Relaxed structures: amorphous Zr36Hf26Nb23Al15 oxide

A learned potential made each cell by melting and quenching, and DFT then relaxed it at 0 K.

A cell of the glass, with its volume free (Al5Hf9Nb7O67Zr12), relaxed in r2SCAN+rVV10:
100
Lattice="10.643 0 0 0 10.643 0 0 0 10.643" pbc="T T T"
Nb 5.944 6.111 0
Zr 7.546 0.144 0.074
O 9.74 0.185 0.16
O 10.036 6.142 0.239
O 8.065 2.064 0.494
O 0.369 2.954 0.655
Hf 1.406 6.894 0.745
Al 1.75 4.009 0.785
Nb 4.507 3.209 0.924
O 7.474 6.957 0.997
O 10.628 8.465 0.961
Hf 4.762 8.883 1.236
O 2.757 8.351 1.35
O 8.311 9.206 1.289
O 5.839 4.608 1.489
O 4.986 6.861 1.606
O 1.12 10.583 1.737
O 3.163 4.713 1.831
Al 9.739 5.397 1.799
O 5.779 2.023 1.85
O 0.826 5.078 2.048
O 3.397 2.285 2.103
Nb 9.929 10.091 2.232
O 8.526 4.328 2.403
O 3.956 10.275 2.45
Zr 7.668 2.484 2.533
Al 7.606 7.837 2.609
O 9.075 0.971 2.713
O 6.197 9.021 2.752
O 9.227 6.721 2.9
Al 5.299 5.688 3.029
O 1.43 7.196 3.135
Hf 2.258 9.334 3.127
Al 2.229 5.437 3.301
Hf 4.599 1.237 3.49
O 6.754 6.604 3.665
O 6.661 1.105 3.813
O 8.586 8.892 3.788
O 0.34 9.53 3.808
O 6.061 4.27 4.04
O 3.827 6.009 4.113
Hf 8.032 5.15 4.33
O 2.689 0.533 4.549
O 8.4 3.054 4.533
Hf 10.317 7.674 4.452
O 1.685 4.435 4.749
Zr 6.987 9.972 4.683
O 3.18 8.663 4.796
O 4.12 2.725 4.894
O 0.304 1.903 5.1
O 5.056 10.477 5.133
O 9.732 5.811 5.163
Zr 2.213 2.432 5.549
O 8.557 0.331 5.609
O 1.222 7.026 5.702
Nb 9.332 2.067 5.908
Hf 5.491 3.901 5.95
Hf 3.368 6.952 5.964
Nb 3.478 10.142 6.205
O 7.313 4.991 6.359
Hf 0.603 5.09 6.401
O 9.906 8.611 6.351
O 6.553 2.257 6.515
O 7.016 9.265 6.718
O 9.651 3.796 6.781
O 4.392 5.358 6.836
O 2.574 1.056 7.01
O 4.533 8.285 6.962
O 2.146 9.138 7.144
O 1.776 3.597 7.296
Zr 8.839 9.944 7.503
O 2.146 6.168 7.602
O 9.592 1.269 7.734
Zr 0.753 7.864 7.739
O 4.343 2.95 7.77
O 9.994 6.189 7.846
O 4.708 0.149 7.881
Nb 8.464 4.959 8.098
Nb 6.103 2.133 8.351
Zr 5.757 9.114 8.401
Zr 3.154 4.641 8.562
O 7.314 0.649 8.739
O 6.942 3.688 8.697
O 10.21 9.102 8.92
Zr 3.142 1.296 9.052
O 7.746 8.954 9.196
O 9.346 3.906 9.286
O 7.53 6.211 9.293
O 1.125 1.057 9.359
O 1.6 7.926 9.66
O 5.132 7.614 9.838
Zr 10.023 2.087 9.937
O 4.761 4.809 9.898
O 5.075 1.955 10.056
O 3.136 10.299 10.13
O 2.866 3.061 10.236
O 1.937 5.333 10.18
Zr 8.948 7.786 10.41
Zr 1.161 9.885 10.374
O 5.762 9.963 10.538

A cell of the glass, with its volume free (Al4Hf8Nb8O66Zr12), relaxed in r2SCAN+rVV10:
98
Lattice="10.7718 0 0 0 10.7718 0 0 0 10.7718" pbc="T T T"
Hf 6.185 2.62 0.338
O 1.858 3.673 0.25
Zr 2.784 7.956 0.345
O 0.697 8.076 0.388
O 7.14 7.113 0.52
Zr 1.194 1.759 0.557
Zr 8.124 5.22 0.566
O 4.598 6.485 0.634
O 5.523 0.679 0.739
O 8.897 9.222 0.846
O 10.127 5.767 1.011
Zr 3.165 4.983 1.09
O 4.671 3.571 1.336
O 10.43 2.809 1.351
O 7.731 3.458 1.416
O 8.297 0.709 1.539
O 5.624 9.005 1.503
O 2.94 9.598 1.527
O 2.256 6.709 1.978
Nb 0.026 7.187 2.148
O 1.958 1.29 2.336
Nb 5.894 6.993 2.251
O 7.16 5.708 2.492
Zr 9.004 2.385 2.59
O 0.401 9.328 2.741
Nb 9.107 9.83 2.674
Hf 5.844 10.724 2.661
O 9.186 7.871 2.903
O 6.097 1.958 3.002
O 2.593 4.161 2.972
O 4.474 5.719 2.986
Nb 2.194 9.839 3.214
O 9.955 0.767 3.426
Zr 4.843 3.487 3.414
Al 2.024 2.582 3.559
O 7.5 10.023 3.574
O 0.577 6.365 3.693
O 4.186 10.529 3.763
O 5.951 7.839 3.913
Hf 2.67 6.192 4.041
O 2.575 8.288 4.079
O 8.61 3.528 4.254
O 3.554 2.294 4.425
O 0.642 2.687 4.594
O 1.671 0.223 4.833
O 5.881 4.202 4.958
Al 10.766 0.956 5.053
O 4.101 6.562 5.54
O 9.659 10.331 5.506
Zr 3.645 0.512 5.616
Nb 7.585 4.257 5.613
O 2.133 4.953 5.604
Hf 5.835 7.78 5.91
O 7.431 6.103 6.254
O 4.554 9.403 6.298
Hf 0.867 3.614 6.521
O 7.333 8.993 6.605
O 10.557 1.78 6.7
O 4.883 1.532 6.789
O 9.659 4.429 6.827
O 7.412 3.095 7.031
O 9.798 7.795 6.999
Nb 9.037 9.608 7.056
O 2.342 2.324 7.237
Zr 3.173 5.903 7.276
O 2.77 10.691 7.442
O 2.311 7.72 7.668
O 0.313 9.901 7.671
Hf 8.987 6.166 7.778
O 4.975 7.423 7.768
O 1.495 4.87 8.022
Nb 3.739 9.041 8.126
O 8.85 0.558 8.152
Zr 0.963 0.898 8.275
Hf 8.917 2.689 8.295
Nb 3.98 1.602 8.439
O 4.4 5.117 8.598
O 7.539 6.952 8.949
O 0.131 2.813 8.975
Zr 0.511 8.359 8.973
O 10.517 6.512 9.078
O 4.658 10.638 9.072
O 9.294 9.012 9.221
O 5.049 2.62 9.453
O 9.058 4.536 9.45
O 2.273 9.274 9.544
Hf 5.595 6.363 9.558
O 2.441 1.389 9.707
Zr 0.544 4.767 9.813
O 7.848 2.032 9.913
O 4.566 8.381 9.905
O 7.021 9.71 9.933
O 0.006 0.461 10.244
Al 7.992 8.265 10.224
Zr 8.714 0.149 10.264
O 6.475 4.67 10.309
O 2.244 6.078 10.265
Al 5.42 9.887 10.604

A cell of the glass, with its volume free (Al6Hf8Nb8O67Zr11), relaxed in r2SCAN+rVV10:
100
Lattice="10.7027 0 0 0 10.7027 0 0 0 10.7027" pbc="T T T"
O 5.392 8.53 0.28
O 9.13 9.271 0.491
Zr 8.822 0.776 0.623
O 10.286 2.408 0.707
Al 4.434 7.06 0.695
Nb 9.582 4.053 0.881
Nb 0.321 9.418 0.855
O 2.316 0.909 1.04
Hf 1.272 6.409 1.043
Hf 6.764 5.132 1.083
O 7.692 6.993 1.248
Zr 3.948 10.115 1.241
O 2.942 3.92 1.32
O 7.825 2.382 1.407
O 5.474 3.495 1.38
O 3.584 8.18 1.814
O 5.367 0.762 1.866
Al 2.255 2.365 1.956
O 10.297 0.014 2.133
O 5.016 5.971 2.114
O 10.545 5.383 2.164
O 0.898 8.173 2.191
O 7.677 0.044 2.318
O 8.282 4.645 2.328
Nb 6.555 1.869 2.706
Nb 4.14 4.41 2.855
O 2.324 6.117 2.856
O 0.921 2.875 2.979
O 3.621 2.248 3.136
Hf 8.836 6.596 3.132
O 3.33 10.196 3.257
O 8.908 8.559 3.529
Hf 2.641 8.279 3.586
O 5.745 3.792 3.8
Nb 8.872 10.381 3.81
O 8.121 1.646 4.044
Zr 1.006 4.89 4.065
Al 0.489 1.883 4.367
O 3.053 4.306 4.396
O 7.436 6.176 4.368
O 10.337 6.341 4.484
O 5.817 1.092 4.619
O 10.337 0.416 4.765
Nb 3.9 1.193 4.751
O 4.025 7.902 4.948
O 1.123 8.805 4.853
O 1.928 1.134 5.02
O 0.263 3.305 5.384
Zr 6.527 4.857 5.513
O 7.9 10.183 5.603
Al 7.401 1.332 5.722
O 1.652 5.75 5.801
O 7.306 3.123 6.013
O 3.669 10.33 5.957
O 3.895 2.484 6.108
O 4.744 5.388 6.244
Hf 0.33 7.355 6.201
Hf 1.521 10.273 6.338
Zr 3.054 4.309 6.599
O 9.057 7.275 6.6
O 5.925 7.556 6.614
Nb 4.226 8.595 6.687
O 9.19 1.777 6.896
O 2.257 8.188 6.865
Zr 7.675 8.503 7.049
Al 0.035 2.854 7.1
O 10.619 9.378 7.204
O 6.8 1.214 7.449
O 6.972 4.934 7.625
O 0.846 1.26 7.692
O 1.4 3.92 7.757
O 5.511 9.765 7.829
Zr 7.772 3.079 8.11
O 9.674 3.991 8.074
Zr 9.657 0.27 8.193
O 0.724 6.62 8.164
O 2.446 10.031 8.245
Zr 5.503 6.138 8.252
O 4.012 7.592 8.409
O 3.974 4.664 8.477
O 8.283 9.562 8.648
Al 0.316 4.988 8.671
O 7.089 7.359 8.91
Nb 5.89 0.512 9.017
Zr 2.057 8.03 9.006
O 5.856 2.561 9.326
O 8.597 1.598 9.437
Hf 2.063 0.749 9.613
O 2.697 2.599 9.647
O 4.214 0.413 9.927
O 0.058 0.149 10.04
Zr 4.269 3.579 10.137
O 8.137 4.419 10.403
O 5.371 5.71 10.354
O 0.278 4.974 10.456
O 2.866 6.646 10.541
O 0.385 7.74 10.469
Hf 7.359 8.498 10.486
O 6.916 10.606 10.468
O 2.183 9.466 10.665

A cell of the glass, with its volume free (Al5Hf9Nb7O67Zr12), relaxed in r2SCAN+rVV10:
100
Lattice="10.7468 0 0 0 10.7468 0 0 0 10.7468" pbc="T T T"
O 9.048 1.167 0.205
Hf 4.67 7.011 0.191
O 4.503 0.33 0.385
O 6.651 7.231 0.514
Hf 3.203 4.204 0.589
O 7.457 4.467 0.639
Zr 1.34 7.028 0.705
O 6.024 2.471 0.883
Nb 3.077 9.784 0.978
Zr 8.7 6.081 1.103
O 0.582 1.562 1.247
O 10.014 4.545 1.283
O 3.136 6.193 1.377
O 4.651 8.712 1.425
O 3.075 2.509 1.565
Zr 9.647 2.664 1.564
O 1.433 8.975 1.636
Zr 6.817 8.969 1.765
O 10.464 7.19 1.89
Zr 4.778 1.46 2.14
Al 6.844 3.688 2.094
O 3.04 0.148 2.512
O 7.96 7.335 2.611
O 8.598 9.823 2.578
O 6.145 0.012 2.69
O 7.95 2.403 2.805
O 5.188 3.868 2.764
Zr 1.668 1.792 3.009
Zr 10.44 8.919 3.162
O 7.632 4.87 3.445
O 10.458 2.664 3.519
O 2.152 3.667 3.633
O 0.377 0.016 3.652
O 5.935 8.119 3.671
Zr 7.761 0.335 3.973
O 4.348 1.817 4.138
Nb 7.128 6.669 4.265
O 3.391 8.305 4.377
Hf 8.868 3.467 4.745
Nb 5.136 3.696 4.664
O 0.703 8.06 4.651
O 6.655 2.896 5.068
O 8.704 6.895 5.095
O 1.811 1.526 5.178
O 10.354 4.909 5.217
O 9.15 9.761 5.153
O 8.76 1.496 5.264
O 5.66 5.546 5.274
Nb 4.984 8.951 5.283
Zr 1.377 3.903 5.42
O 2.435 5.781 5.438
O 6.656 10.174 5.376
Hf 10.625 0.648 5.565
Al 3.5 1.378 5.715
Nb 2.183 7.55 5.669
O 4.088 10.466 5.761
O 3.778 3.297 5.963
O 6.617 7.834 6.081
O 10.617 2.601 6.334
Al 7.91 9.182 6.399
O 8.401 4.132 6.605
O 4.227 7.768 6.664
Hf 9.324 5.964 6.857
O 0.365 10.197 7.045
O 0.513 6.764 7.052
Zr 5.502 6.157 7.381
O 2.012 4.017 7.494
O 9.122 8.09 7.485
O 2.101 8.522 7.487
O 3.41 1.566 7.564
Al 3.625 3.375 7.841
O 5.25 4.216 7.988
O 7.386 6.232 8.036
Hf 9.576 2.995 8.072
Nb 0.177 8.659 8.114
O 7.414 9.767 8.054
O 9.384 0.953 8.349
O 10.14 4.939 8.423
O 3.351 6.269 8.483
Al 3.583 8.131 8.453
Hf 1.363 5.544 8.594
O 4.202 9.855 8.558
O 5.386 7.588 9.031
O 5.787 1.439 9.124
O 7.849 2.868 9.148
Nb 3.967 0.738 9.227
O 0.358 2.603 9.344
Zr 7.504 8.011 9.293
Zr 7.712 0.618 9.406
O 0.815 7.323 9.548
O 10.424 9.611 9.619
O 3.721 3.02 9.671
Hf 6.096 3.476 9.844
Hf 0.164 0.83 10.074
O 2.22 0.148 10.199
O 8.992 7.067 10.202
O 3.055 8.211 10.308
O 1.573 5.018 10.537
O 7.296 9.693 10.645
O 4.965 5.018 10.73

A cell of the glass, with its volume free (Al5Hf9Nb7O67Zr12), relaxed in r2SCAN+rVV10:
100
Lattice="10.7448 0 0 0 10.7448 0 0 0 10.7448" pbc="T T T"
O 10.159 3.761 0.046
O 4.377 1.13 0.541
O 3.245 5.599 0.522
Hf 2.052 7.442 0.526
Nb 9.621 2.052 0.619
O 5.526 3.711 0.557
Zr 6.336 1.726 0.724
Al 0.464 10.195 0.828
O 8.186 0.649 0.921
Zr 9.962 5.62 0.906
O 5.711 6.473 0.903
Hf 2.616 1.751 1.394
O 2.061 10.405 1.512
Nb 4.658 4.847 1.642
O 4.721 9.488 1.702
Nb 6.101 8.24 1.785
O 0.651 2.067 1.927
O 0.18 7.2 1.85
O 8.268 6.779 1.958
O 10.016 9.89 2.045
O 3.626 3.315 2.319
O 0.995 4.705 2.325
O 9.077 2.265 2.534
O 2.571 7.708 2.474
O 6.332 1.05 2.633
O 7.494 9.201 2.602
O 9.377 4.742 2.744
O 6.13 4.877 2.947
Zr 8.295 0.388 2.993
O 3.477 0.927 3.091
Zr 9.431 8.234 3.068
Zr 3.188 9.642 3.237
O 5.357 7.45 3.389
Hf 10.717 3.195 3.513
Zr 1.438 6.168 3.496
O 3.486 5.362 3.609
Nb 7.79 5.465 3.558
Al 5.059 1.072 3.819
Al 3.562 3.584 4.224
O 1.992 2.687 4.35
O 0.128 7.532 4.392
O 9.205 9.897 4.436
O 5.15 2.7 4.461
O 8.113 7.1 4.516
O 1.575 10.151 4.641
O 8.006 4.034 4.708
O 4.798 10.355 4.7
O 7.576 1.275 4.886
O 10.309 1.742 4.982
O 0.556 4.689 4.992
Hf 4.366 6.707 5.006
O 3.221 8.437 4.969
Al 6.801 2.854 5.168
Zr 1.466 1.195 5.634
O 2.217 6.458 5.833
O 5.88 5.75 5.936
Zr 1.298 8.387 5.854
O 3.555 4.287 5.97
Hf 8.957 0.32 6.068
O 5.335 8.124 6.213
Hf 7.236 7.462 6.382
Nb 1.57 4.634 6.642
O 7.882 9.375 6.634
Hf 4.112 9.761 6.556
O 3.265 0.962 6.697
O 6.39 3.144 6.789
O 8.545 5.936 6.916
O 0.108 0.054 7.028
O 1.418 2.75 7.132
O 2.331 9.201 7.399
O 0.028 8.049 7.508
Zr 5 4.613 7.578
O 7.886 0.842 7.726
O 0.268 5.197 7.844
O 8.961 3.226 7.99
O 5.169 9.848 8.245
Nb 9.116 5.005 8.34
O 2.821 4.549 8.395
O 7.235 7.737 8.381
Zr 2.97 2.13 8.516
Hf 7.078 2.48 8.56
Nb 0.303 9.501 8.553
O 4.858 2.767 8.671
O 4.908 6.239 8.707
Zr 7.292 9.791 8.709
O 6.921 4.696 8.769
O 9.326 9.674 9.104
O 2.744 0.357 9.39
O 6.35 0.67 9.751
Hf 6.524 6.495 9.758
O 8.717 6.009 10.025
Al 2.212 4.693 10.081
Zr 4.346 10.091 10.167
O 3.462 8.346 10.316
O 2.326 2.964 10.422
O 0.953 5.92 10.393
O 0.803 8.894 10.381
O 10.726 0.787 10.502
O 7.879 2.741 10.469
O 6.449 8.699 10.588

A cell of the glass, with its volume free (Al4Hf8Nb8O66Zr12), relaxed in r2SCAN+rVV10:
98
Lattice="10.5765 0 0 0 10.5765 0 0 0 10.5765" pbc="T T T"
Nb 4.586 0.065 0.067
O 3.47 7.562 0.1
Al 7.742 8.667 0.052
O 5.844 6.221 0.164
O 8.571 10.217 0.255
Hf 2.629 3.224 0.531
O 0.885 1.897 0.622
Zr 7.529 1.436 0.679
O 3.629 1.456 0.978
Zr 7.226 4.992 1.164
O 9.069 2.432 1.427
O 0.86 4.31 1.435
O 1.029 6.894 1.436
O 0.144 9.637 1.415
O 5.956 0.443 1.532
O 8.164 7.913 1.545
Zr 5.079 7.667 1.587
Zr 1.966 8.712 1.579
O 3.907 9.6 1.721
O 3.371 4.344 2.123
Al 9.136 9.289 2.129
O 6.194 3.406 2.2
Nb 0.071 2.745 2.416
O 8.252 0.211 2.59
O 8.758 4.879 2.598
O 5.802 5.929 2.644
O 3.33 7.224 2.731
Zr 1.918 5.634 2.845
Zr 4.675 0.786 3.118
O 1.625 1.899 3.089
Nb 5.124 4.315 3.459
O 5.472 8.654 3.49
O 1.833 9.114 3.61
O 9.668 9.222 3.836
O 4.112 2.582 3.93
O 0.707 4.183 3.862
O 9.658 2.016 3.955
O 0.339 6.784 3.987
Nb 9.327 5.813 4.097
O 7.902 6.997 4.242
O 6.232 1.064 4.251
Nb 8.764 0.37 4.393
O 3.313 4.916 4.532
Zr 3.616 8.473 4.501
Zr 2.245 3.059 4.694
O 3.659 0.016 4.792
O 6.295 4.211 4.919
Nb 6.565 7.946 5.196
O 7.448 9.65 5.226
O 4.843 6.9 5.321
Zr 0.479 8.622 5.313
O 2.278 7.352 5.548
O 9.192 4.8 5.583
O 8.053 1.482 5.931
O 10.103 10.486 5.896
Zr 6.062 0.606 6.247
O 1.76 1.723 6.161
Zr 7.743 3.545 6.214
Al 2.887 0.377 6.404
O 5.233 9.249 6.375
Zr 3.382 5.899 6.502
O 1.913 4.179 6.558
O 9.965 7.7 6.633
O 6.985 7.369 6.869
O 2.151 9.469 6.985
O 4.217 1.25 7.148
O 6.352 2.525 7.315
O 9.605 2.826 7.358
Hf 9.185 0.705 7.572
Nb 1.109 2.91 7.793
O 4.488 4.659 7.791
O 7.234 10.376 7.798
O 7.844 4.622 7.963
O 2.389 6.478 8.195
O 4.548 7.341 8.208
Hf 6.113 8.62 8.225
Al 9.584 8.034 8.301
O 0.591 1.179 8.433
Hf 4.757 2.759 8.504
O 9.892 9.731 8.638
Hf 2.657 8.435 8.722
O 2.62 2.693 8.935
O 4.253 9.785 8.949
O 0.223 4.11 9.112
O 7.974 7.929 9.084
Nb 8.809 3.705 9.2
O 0.292 7.437 9.347
O 8.802 1.707 9.462
Hf 4.12 5.761 9.576
O 5.72 1.317 9.78
O 4.5 3.796 10.246
O 1.912 9.737 10.21
Hf 0.114 0.222 10.268
O 2.363 5.101 10.279
O 7.248 3.45 10.391
Hf 0.464 5.792 10.383
O 9.015 5.233 10.496
O 5.985 8.936 10.527
